Relaxed crystal structures

CdGaON (Pca21), relaxed in HSE06:
{"group": "Pca2_1", "cell": {"a": 5.808, "b": 6.904, "c": 5.356}, "sites": [["Cd", "4a", 0.0713, 0.1451, 0], ["Ga", "4a", 0.0906, 0.6054, 0.0083], ["O", "4a", 0.0494, 0.151, 0.4246], ["N", "4a", 0.1041, 0.5945, 0.3682]]}
